Relaxed structures: Fm-3m SrS(100) on F-43m BAs(100)

5 cells of SrS(100) on 8 of BAs(100), with [031] along [001]; the film is strained by +0.4% and +0.4% in the plane and +0.1% along its normal. The learned potential PET-MAD placed the film on the substrate, for up to three pairs of terminations. DFT then relaxed up to 6 Å on each side of the interface, with the rest of the substrate held and the rest of the film rigid, and the same atoms of each slab alone.

The interface (80 As, 80 B, 30 S and 30 Sr atoms), relaxed in r2SCAN+rVV10:
220
Lattice="6.7606 6.7606 0 -6.7606 6.7606 0 0 0 53.76" pbc="T T F"
B 3.373 3.38 6.52
B 3.373 10.141 6.52
B -3.377 6.761 6.749
B 3.384 6.761 6.749
As 0.004 2.063 7.419
As 0.002 4.701 7.421
As 0.004 8.824 7.419
As 0.002 11.462 7.421
As -3.378 5.024 7.602
As 3.382 5.024 7.602
As -3.376 8.499 7.602
As 3.384 8.499 7.602
B -1.571 1.747 8.757
B 1.58 1.749 8.754
B -1.573 5.011 8.758
B 1.578 5.013 8.756
B -1.571 8.507 8.757
B 1.58 8.509 8.754
B -1.573 11.772 8.758
B 1.578 11.774 8.756
As -5.111 6.762 9.887
As -1.649 6.76 9.889
As 1.65 6.762 9.887
As 5.112 6.76 9.889
As -1.71 3.379 9.997
As 1.713 3.381 9.996
As -1.71 10.14 9.997
As 1.713 10.142 9.996
B 0 0 11.126
B -3.38 6.76 11.079
B 0 6.761 11.126
B 3.38 6.76 11.079
B -3.38 3.38 11.173
B 0.001 3.38 11.151
B 3.381 3.38 11.173
B 0.001 10.141 11.151
As 0 1.69 12.323
As -3.38 5.07 12.323
As 0 5.07 12.323
As 3.38 5.07 12.323
As -3.38 8.451 12.323
As 0 8.451 12.323
As 3.38 8.451 12.323
As 0 11.831 12.323
B -1.69 1.69 13.518
B 1.69 1.69 13.518
B -5.07 5.07 13.518
B -1.69 5.07 13.518
B 1.69 5.07 13.518
B 5.07 5.07 13.518
B -1.69 8.451 13.518
B 1.69 8.451 13.518
As -1.69 3.38 14.713
As 1.69 3.38 14.713
As -5.07 6.761 14.713
As -1.69 6.761 14.713
As 1.69 6.761 14.713
As 5.07 6.761 14.713
As -1.69 10.141 14.713
As 1.69 10.141 14.713
B 0 0 15.908
B -3.38 3.38 15.908
B 0 3.38 15.908
B 3.38 3.38 15.908
B -3.38 6.761 15.908
B 0 6.761 15.908
B 3.38 6.761 15.908
B 0 10.141 15.908
As 0 1.69 17.103
As -3.38 5.07 17.103
As 0 5.07 17.103
As 3.38 5.07 17.103
As -3.38 8.451 17.103
As 0 8.451 17.103
As 3.38 8.451 17.103
As 0 11.831 17.103
B -1.69 1.69 18.298
B 1.69 1.69 18.298
B -5.07 5.07 18.298
B -1.69 5.07 18.298
B 1.69 5.07 18.298
B 5.07 5.07 18.298
B -1.69 8.451 18.298
B 1.69 8.451 18.298
As -1.69 3.38 19.494
As 1.69 3.38 19.494
As -5.07 6.761 19.494
As -1.69 6.761 19.494
As 1.69 6.761 19.494
As 5.07 6.761 19.494
As -1.69 10.141 19.494
As 1.69 10.141 19.494
B 0 0 20.689
B -3.38 3.38 20.689
B 0 3.38 20.689
B 3.38 3.38 20.689
B -3.38 6.761 20.689
B 0 6.761 20.689
B 3.38 6.761 20.689
B 0 10.141 20.689
As 0 1.69 21.884
As -3.38 5.07 21.884
As 0 5.07 21.884
As 3.38 5.07 21.884
As -3.38 8.451 21.884
As 0 8.451 21.884
As 3.38 8.451 21.884
As 0 11.831 21.884
B -1.69 1.69 23.079
B 1.69 1.69 23.079
B -5.07 5.07 23.079
B -1.69 5.07 23.079
B 1.69 5.07 23.079
B 5.07 5.07 23.079
B -1.69 8.451 23.079
B 1.69 8.451 23.079
As -1.69 3.38 24.274
As 1.69 3.38 24.274
As -5.07 6.761 24.274
As -1.69 6.761 24.274
As 1.69 6.761 24.274
As 5.07 6.761 24.274
As -1.69 10.141 24.274
As 1.69 10.141 24.274
B -3.384 3.387 25.466
B 0.001 3.42 25.465
B 3.383 3.389 25.458
B -3.376 6.754 25.466
B 0 6.774 25.493
B 3.377 6.753 25.458
B -0.001 10.128 25.493
B -0.002 13.483 25.465
As 0 1.691 26.548
As 3.37 8.445 26.619
As -3.368 8.456 26.618
As -3.38 5.07 26.688
As -0.001 5.117 26.733
As 3.382 5.072 26.667
As 0 8.451 26.712
As 0.002 11.785 26.732
B -1.648 1.685 27.738
B 1.65 1.696 27.737
B -5.028 5.037 27.94
B -1.732 5.103 27.94
B 1.744 5.102 27.949
B 1.717 8.425 27.899
B -1.717 8.478 27.902
B 5.018 5.041 27.951
As -1.496 3.333 29.022
As 1.596 3.306 28.998
As -5.264 6.808 29.021
As 5.167 6.837 29.002
As -1.765 6.811 29.18
As 1.862 6.806 29.171
As -1.865 10.097 29.173
As 1.763 10.091 29.18
B -3.567 7.658 29.681
B 3.566 9.245 29.683
B 3.635 7.596 30.251
B -3.643 9.306 30.252
Sr -0.017 1.688 32.001
S 2.836 3.026 32.111
S 3.898 7.109 32.111
Sr 1.158 5.806 32.154
Sr -1.193 11.093 32.161
S -1.379 4.336 32.413
S -5.417 5.799 32.413
Sr -2.635 7.007 32.392
Sr 2.598 9.887 32.391
S -0.018 8.448 32.461
S -0.018 1.687 35.196
S 1.372 5.72 35.226
S -1.409 11.175 35.229
Sr 2.691 3.03 35.265
Sr -1.349 4.371 35.305
Sr -5.448 5.763 35.306
S -2.728 7.104 35.334
Sr 4.033 7.105 35.265
Sr -0.019 8.447 35.323
S 2.691 9.79 35.334
Sr -0.019 1.687 38.285
S 2.685 3.039 38.285
S -1.371 4.391 38.285
S -5.428 5.743 38.285
Sr 1.333 5.743 38.285
Sr -2.724 7.095 38.285
S 4.037 7.095 38.285
S -0.019 8.447 38.285
Sr 2.685 9.799 38.285
Sr -1.371 11.151 38.285
S -0.019 1.687 41.301
Sr 2.685 3.039 41.301
Sr -1.371 4.391 41.301
Sr -5.428 5.743 41.301
S 1.333 5.743 41.301
S -2.724 7.095 41.301
Sr 4.037 7.095 41.301
Sr -0.019 8.447 41.301
S 2.685 9.799 41.301
S -1.371 11.151 41.301
Sr -0.015 1.69 44.319
S 2.688 3.042 44.303
S -1.369 4.394 44.303
S -5.425 5.747 44.303
Sr 1.337 5.746 44.319
Sr -2.719 7.098 44.319
S 4.04 7.099 44.303
S -0.017 8.451 44.303
Sr 2.689 9.803 44.319
Sr -1.367 11.155 44.319
S -0.016 1.689 47.299
Sr 2.688 3.04 47.255
Sr -1.368 4.392 47.255
Sr -5.425 5.744 47.255
S 1.336 5.745 47.299
S -2.72 7.097 47.299
Sr 4.04 7.096 47.255
Sr -0.016 8.448 47.255
S 2.688 9.801 47.299
S -1.368 11.153 47.299

The strained slab of Fm-3m SrS(100) alone (30 S and 30 Sr atoms), relaxed in r2SCAN+rVV10:
60
Lattice="6.7606 6.7606 0 -6.7606 6.7606 0 0 0 28.8" pbc="T T F"
Sr 0.289 2.944 6.937
Sr -3.77 4.296 6.939
S 2.993 4.296 6.889
S -1.065 5.649 6.891
S -5.12 7 6.892
Sr 1.64 7 6.937
Sr -2.416 8.352 6.938
S 4.346 8.355 6.891
S 0.288 9.705 6.891
Sr -1.064 12.408 6.937
S 0.284 2.946 9.891
S -3.772 4.298 9.893
Sr 2.99 4.297 9.875
Sr -1.066 5.649 9.876
Sr -5.123 7.002 9.876
S 1.637 7.002 9.893
S -2.419 8.354 9.893
Sr 4.342 8.353 9.876
Sr 0.285 9.705 9.876
S -1.068 12.411 9.893
Sr 0.285 2.943 12.896
Sr -3.772 4.295 12.896
S 2.989 4.295 12.896
S -1.067 5.648 12.896
S -5.124 7 12.896
Sr 1.637 7 12.896
Sr -2.42 8.352 12.896
S 4.341 8.352 12.896
S 0.285 9.704 12.896
Sr -1.067 12.408 12.896
S 0.285 2.943 15.912
S -3.772 4.295 15.912
Sr 2.989 4.295 15.912
Sr -1.067 5.648 15.912
Sr -5.124 7 15.912
S 1.637 7 15.912
S -2.42 8.352 15.912
Sr 4.341 8.352 15.912
Sr 0.285 9.704 15.912
S -1.067 12.408 15.912
Sr 0.289 2.947 18.93
Sr -3.767 4.299 18.93
S 2.992 4.299 18.915
S -1.065 5.651 18.915
S -5.121 7.004 18.915
Sr 1.641 7.003 18.93
Sr -2.415 8.355 18.93
S 4.344 8.356 18.915
S 0.287 9.708 18.915
Sr -1.063 12.412 18.93
S 0.288 2.946 21.911
S -3.768 4.298 21.911
Sr 2.992 4.297 21.866
Sr -1.064 5.649 21.866
Sr -5.121 7.001 21.866
S 1.64 7.002 21.911
S -2.416 8.354 21.911
Sr 4.344 8.353 21.866
Sr 0.288 9.705 21.866
S -1.064 12.41 21.911

The interface (80 As, 80 B, 30 S and 30 Sr atoms), relaxed in r2SCAN+rVV10:
220
Lattice="6.7606 6.7606 0 -6.7606 6.7606 0 0 0 56" pbc="T T F"
As -3.383 4.646 7.117
As 3.378 4.646 7.117
As -3.382 8.892 7.116
As 3.379 8.892 7.116
B -4.37 5.006 8.86
B -2.394 5.01 8.861
B 2.39 5.006 8.86
B 4.367 5.01 8.861
B -4.374 8.517 8.854
B -2.389 8.52 8.857
B 2.387 8.517 8.854
B 4.371 8.52 8.857
As -4.964 6.762 9.737
As -1.793 6.765 9.735
As 1.796 6.762 9.737
As 4.967 6.765 9.735
As -1.741 3.385 9.871
As 1.741 3.38 9.873
As -1.741 10.146 9.871
As 1.741 10.141 9.873
B 0 0.001 10.88
B 0 6.762 10.88
B 0 3.382 10.992
B 0 10.142 10.992
B -3.379 6.762 11.112
B 3.382 6.762 11.112
B -3.379 3.38 11.174
B 3.381 3.38 11.174
As 0.001 1.676 12.177
As 0.001 5.089 12.177
As 0.001 8.436 12.177
As 0.001 11.85 12.177
As -3.38 5.082 12.283
As 3.381 5.082 12.283
As -3.38 8.44 12.282
As 3.381 8.44 12.282
B -1.69 1.69 13.421
B 1.69 1.69 13.421
B -5.07 5.07 13.421
B -1.69 5.07 13.421
B 1.69 5.07 13.421
B 5.07 5.07 13.421
B -1.69 8.451 13.421
B 1.69 8.451 13.421
As -1.69 3.38 14.616
As 1.69 3.38 14.616
As -5.07 6.761 14.616
As -1.69 6.761 14.616
As 1.69 6.761 14.616
As 5.07 6.761 14.616
As -1.69 10.141 14.616
As 1.69 10.141 14.616
B 0 0 15.811
B -3.38 3.38 15.811
B 0 3.38 15.811
B 3.38 3.38 15.811
B -3.38 6.761 15.811
B 0 6.761 15.811
B 3.38 6.761 15.811
B 0 10.141 15.811
As 0 1.69 17.006
As -3.38 5.07 17.006
As 0 5.07 17.006
As 3.38 5.07 17.006
As -3.38 8.451 17.006
As 0 8.451 17.006
As 3.38 8.451 17.006
As 0 11.831 17.006
B -1.69 1.69 18.201
B 1.69 1.69 18.201
B -5.07 5.07 18.201
B -1.69 5.07 18.201
B 1.69 5.07 18.201
B 5.07 5.07 18.201
B -1.69 8.451 18.201
B 1.69 8.451 18.201
As -1.69 3.38 19.396
As 1.69 3.38 19.396
As -5.07 6.761 19.396
As -1.69 6.761 19.396
As 1.69 6.761 19.396
As 5.07 6.761 19.396
As -1.69 10.141 19.396
As 1.69 10.141 19.396
B 0 0 20.591
B -3.38 3.38 20.591
B 0 3.38 20.591
B 3.38 3.38 20.591
B -3.38 6.761 20.591
B 0 6.761 20.591
B 3.38 6.761 20.591
B 0 10.141 20.591
As 0 1.69 21.786
As -3.38 5.07 21.786
As 0 5.07 21.786
As 3.38 5.07 21.786
As -3.38 8.451 21.786
As 0 8.451 21.786
As 3.38 8.451 21.786
As 0 11.831 21.786
B -1.69 1.69 22.981
B 1.69 1.69 22.981
B -5.07 5.07 22.981
B -1.69 5.07 22.981
B 1.69 5.07 22.981
B 5.07 5.07 22.981
B -1.69 8.451 22.981
B 1.69 8.451 22.981
As -1.69 3.38 24.176
As 1.69 3.38 24.176
As -5.07 6.761 24.176
As -1.69 6.761 24.176
As 1.69 6.761 24.176
As 5.07 6.761 24.176
As -1.69 10.141 24.176
As 1.69 10.141 24.176
B 0 0 25.372
B -3.38 3.38 25.372
B 0 3.38 25.372
B 3.38 3.38 25.372
B -3.38 6.761 25.372
B 0 6.761 25.372
B 3.38 6.761 25.372
B 0 10.141 25.372
As -3.376 8.45 26.498
As 0.006 8.444 26.547
As 3.38 8.45 26.522
As -0.003 1.688 26.562
As -3.377 5.065 26.619
As -0.002 5.075 26.58
As 3.384 5.076 26.619
As -0.004 11.831 26.578
B -1.726 8.443 27.68
B 1.726 8.427 27.717
B 5.024 8.444 27.723
B -5.013 8.469 27.691
B -1.652 5.057 27.833
B 1.649 5.075 27.811
B -1.645 11.841 27.832
B 1.654 11.829 27.811
As -5.065 6.807 28.94
As -1.696 10.089 28.948
As -1.676 3.317 28.998
As 1.708 3.362 28.955
As -1.697 6.802 28.959
As 1.708 6.779 29.013
As 5.071 6.807 29.03
As 1.685 10.097 28.978
B -0.007 7.613 29.731
B -0.005 9.268 29.717
B 0.03 0.887 29.761
B 0.035 2.529 29.797
B -3.387 6.796 30.141
B -3.382 10.121 30.132
B -3.346 3.37 30.206
B 3.378 6.767 30.293
As -3.539 5.1 31.217
As 3.887 4.994 31.322
As -3.576 8.476 31.296
As 2.998 8.465 31.426
Sr 0.357 2.906 33.38
S 4.359 8.389 33.403
S 2.913 4.547 33.514
Sr 1.422 7.121 33.768
Sr -0.956 12.401 33.764
S -1.074 5.59 33.898
Sr -3.875 4.346 34.036
Sr -2.389 8.259 33.989
S 0.2 9.751 34.004
S -5.192 7.028 34.065
S 0.262 2.975 36.773
Sr 2.942 4.336 36.831
Sr -1.065 5.642 36.846
S 5.608 5.689 36.824
S 1.646 7.037 36.805
S -3.778 4.295 36.942
Sr -5.178 7.05 36.904
S -2.462 8.399 36.917
Sr 4.338 8.38 36.853
Sr 0.243 9.741 36.9
Sr 0.255 2.974 39.867
Sr -3.801 4.326 39.867
S 2.959 4.326 39.867
S -1.097 5.678 39.867
Sr 5.664 5.678 39.867
S -5.153 7.03 39.867
Sr 1.607 7.03 39.867
Sr -2.449 8.382 39.867
S 4.312 8.382 39.867
S 0.255 9.735 39.867
S 0.255 2.974 42.883
S -3.801 4.326 42.883
Sr 2.959 4.326 42.883
Sr -1.097 5.678 42.883
S 5.664 5.678 42.883
Sr -5.153 7.03 42.883
S 1.607 7.03 42.883
S -2.449 8.382 42.883
Sr 4.312 8.382 42.883
Sr 0.255 9.735 42.883
Sr 0.26 2.977 45.9
Sr -3.797 4.329 45.9
S 2.962 4.33 45.885
S -1.094 5.682 45.885
Sr 5.668 5.682 45.9
S -5.15 7.034 45.885
Sr 1.612 7.034 45.9
Sr -2.445 8.386 45.9
S 4.314 8.386 45.885
S 0.258 9.738 45.885
Sr 2.963 4.327 48.836
Sr -1.094 5.679 48.836
Sr -5.15 7.032 48.836
Sr 4.315 8.384 48.836
Sr 0.258 9.736 48.836
S 0.259 2.976 48.881
S -3.798 4.328 48.881
S 5.667 5.68 48.881
S 1.611 7.032 48.881
S -2.446 8.384 48.881
